Relaxed surfaces of NaHgBi (Pnma)

Miller indices refer to the conventional cell with roughly a = 8.0 Å, b = 4.8 Å, c = 8.8 Å. A slab's termination, or an adsorbate's site, needn't be the most stable one. Unless it was free, the lattice is the bulk crystal's, which may come from another functional.

A (102) slab (12 Bi, 12 Hg and 12 Na atoms), relaxed in r2SCAN+rVV10 with the first 14 atoms held:
36
Lattice="4.851 0 0 0 18.3964 0 0 0 26.5889" pbc="T T F"
Hg 1.213 7.12 11.257
Hg 3.638 4.157 11.485
Na 3.638 9.95 11.728
Hg 3.638 17.68 11.992
Bi 3.638 6.883 12.938
Na 3.638 13.939 12.858
Bi 1.213 16.404 13.112
Bi 3.638 1.993 13.477
Na 1.213 4.458 13.731
Bi 1.213 11.513 13.651
Hg 1.213 0.717 14.596
Na 1.213 8.447 14.86
Hg 1.213 14.24 15.104
Hg 3.638 11.276 15.332
Na 3.638 2.662 8.087
Hg 1.213 0.987 8.808
Bi 1.213 8.617 8.762
Hg 3.638 10.274 8.889
Bi 3.638 17.789 8.964
Na 3.638 6.432 9.063
Bi 3.638 13.124 9.42
Bi 1.213 4.001 9.614
Na 1.213 15.67 9.806
Hg 1.213 12.668 10.948
Na 1.213 1.341 11.582
Na 3.638 17.055 15.006
Hg 3.638 5.729 15.641
Na 3.638 2.727 16.783
Bi 3.638 14.395 16.975
Bi 1.213 5.273 17.169
Na 1.213 11.965 17.526
Bi 1.213 0.607 17.625
Hg 1.213 8.123 17.7
Bi 3.638 9.78 17.827
Hg 3.638 17.41 17.781
Na 1.213 15.735 18.502

A (210) slab (16 Bi, 16 Hg and 16 Na atoms), relaxed in r2SCAN+rVV10 with the first 20 atoms held:
48
Lattice="8.745 0 0 0 12.634 0 0 0 25.9767" pbc="T T F"
Na 7.01 3.47 10.722
Na 6.107 9.787 10.722
Hg 5.177 6.186 11.252
Hg 7.94 12.503 11.252
Hg 3.568 2.723 11.617
Hg 0.805 9.04 11.617
Na 1.735 5.439 12.148
Na 2.638 11.756 12.148
Bi 0.786 2.11 12.352
Bi 3.586 8.427 12.352
Bi 5.159 4.207 13.624
Bi 7.959 10.524 13.624
Na 6.107 0.878 13.829
Na 7.01 7.195 13.829
Hg 7.94 3.594 14.359
Hg 5.177 9.911 14.359
Hg 0.805 0.131 14.725
Hg 3.568 6.448 14.725
Na 2.638 2.847 15.255
Na 1.735 9.164 15.255
Bi 7.958 3.041 6.982
Bi 5.16 9.358 6.982
Na 6.129 6.033 7.632
Na 6.988 12.35 7.632
Hg 5.434 2.732 8.237
Hg 7.684 9.049 8.237
Hg 0.508 4.667 8.904
Hg 3.865 10.984 8.904
Na 1.639 1.618 8.96
Na 2.733 7.935 8.96
Bi 3.455 4.666 9.226
Bi 0.918 10.983 9.226
Bi 5.134 0.533 10.396
Bi 7.984 6.85 10.396
Bi 0.761 5.784 15.581
Bi 3.611 12.101 15.581
Bi 7.827 1.651 16.75
Bi 5.29 7.968 16.75
Na 6.012 4.699 17.017
Na 7.106 11.016 17.017
Hg 4.88 1.65 17.073
Hg 8.237 7.967 17.073
Hg 1.061 3.585 17.74
Hg 3.311 9.902 17.74
Na 1.757 0.284 18.344
Na 2.616 6.601 18.344
Bi 3.585 3.276 18.995
Bi 0.787 9.593 18.995

A (112) slab (16 Bi, 16 Hg and 16 Na atoms), relaxed in r2SCAN+rVV10 with the first 24 atoms held:
48
Lattice="9.4351 0 0 -4.4467 12.0716 0 0 0 25.6559" pbc="T T F"
Bi 0.293 3.373 10.424
Hg -1.424 9.213 10.657
Na 3.046 5.526 10.847
Bi 6.257 6.835 10.847
Na 0.966 11.502 10.909
Hg 8.987 0.577 11.054
Hg 2.942 2.291 11.587
Na 6.517 3.438 11.732
Bi 1.225 8.105 11.795
Na 4.436 9.414 11.794
Hg -0.528 5.727 11.985
Bi -2.245 11.567 12.218
Bi 7.233 0.505 13.438
Hg 5.517 6.345 13.671
Na 0.552 2.657 13.862
Bi 3.763 3.967 13.861
Na -1.528 8.634 13.924
Hg 2.046 9.78 14.068
Hg -3.999 11.495 14.602
Na 4.023 0.569 14.746
Bi -1.269 5.236 14.809
Na 1.942 6.546 14.808
Hg 6.413 2.859 14.999
Bi 4.696 8.699 15.232
Bi 2.973 6.483 7.052
Bi -0.698 9.471 7.807
Na 5.59 8.533 8.003
Hg 0.961 11.808 8.018
Hg 1.965 4.058 8.156
Na 7.603 2.205 8.251
Hg 5.204 5.33 8.519
Bi 3.768 11.112 8.65
Na 2.008 0.04 8.821
Bi 4.423 2.432 8.931
Na -0.283 6.411 8.858
Hg 2.171 8.543 8.973
Hg 2.817 3.528 16.683
Bi 0.565 9.639 16.725
Na 5.271 5.661 16.798
Na 2.981 12.032 16.835
Bi 1.221 0.96 17.006
Hg -0.216 6.741 17.137
Na -2.615 9.867 17.405
Hg 3.023 8.013 17.5
Hg 4.027 0.263 17.638
Na -0.602 3.538 17.653
Bi 5.686 2.601 17.849
Bi 2.015 5.589 18.604
